Relaxed surfaces of BSe (P63mc)

Miller indices refer to the conventional cell with roughly a = 3.2 Å, c = 13.8 Å. A slab's termination, or an adsorbate's site, needn't be the most stable one. Unless it was free, the lattice is the bulk crystal's, which may come from another functional.

A (0001) slab (4 B and 4 Se atoms), relaxed in r2SCAN+rVV10 with the first 4 atoms held:
8
Lattice="3.2234 0 0 -1.6117 2.7916 0 0 0 24.2622" pbc="T T F"
B 0 1.861 9.532
Se 0 0 10.437
Se 0 1.861 13.825
B 1.612 0.931 14.73
Se 1.612 0.931 6.925
B 0 1.861 7.848
B 1.612 0.931 16.414
Se 0 0 17.337

A (0001) slab (8 B and 8 Se atoms), relaxed in r2SCAN+rVV10 with the first 8 atoms held:
16
Lattice="3.2234 0 0 -1.6117 2.7916 0 0 0 38.0128" pbc="T T F"
Se 0 1.861 13.825
B 1.612 0.931 14.73
B 1.612 0.931 16.407
Se 0 0 17.312
Se 1.612 0.931 20.701
B 0 1.861 21.606
B 0 1.861 23.282
Se 0 0 24.187
Se 1.612 0.931 6.692
B 0 1.861 7.615
B 0 1.861 9.296
Se 0 0 10.219
Se 0 1.861 27.795
B 1.612 0.931 28.718
B 1.612 0.931 30.399
Se 0 0 31.322
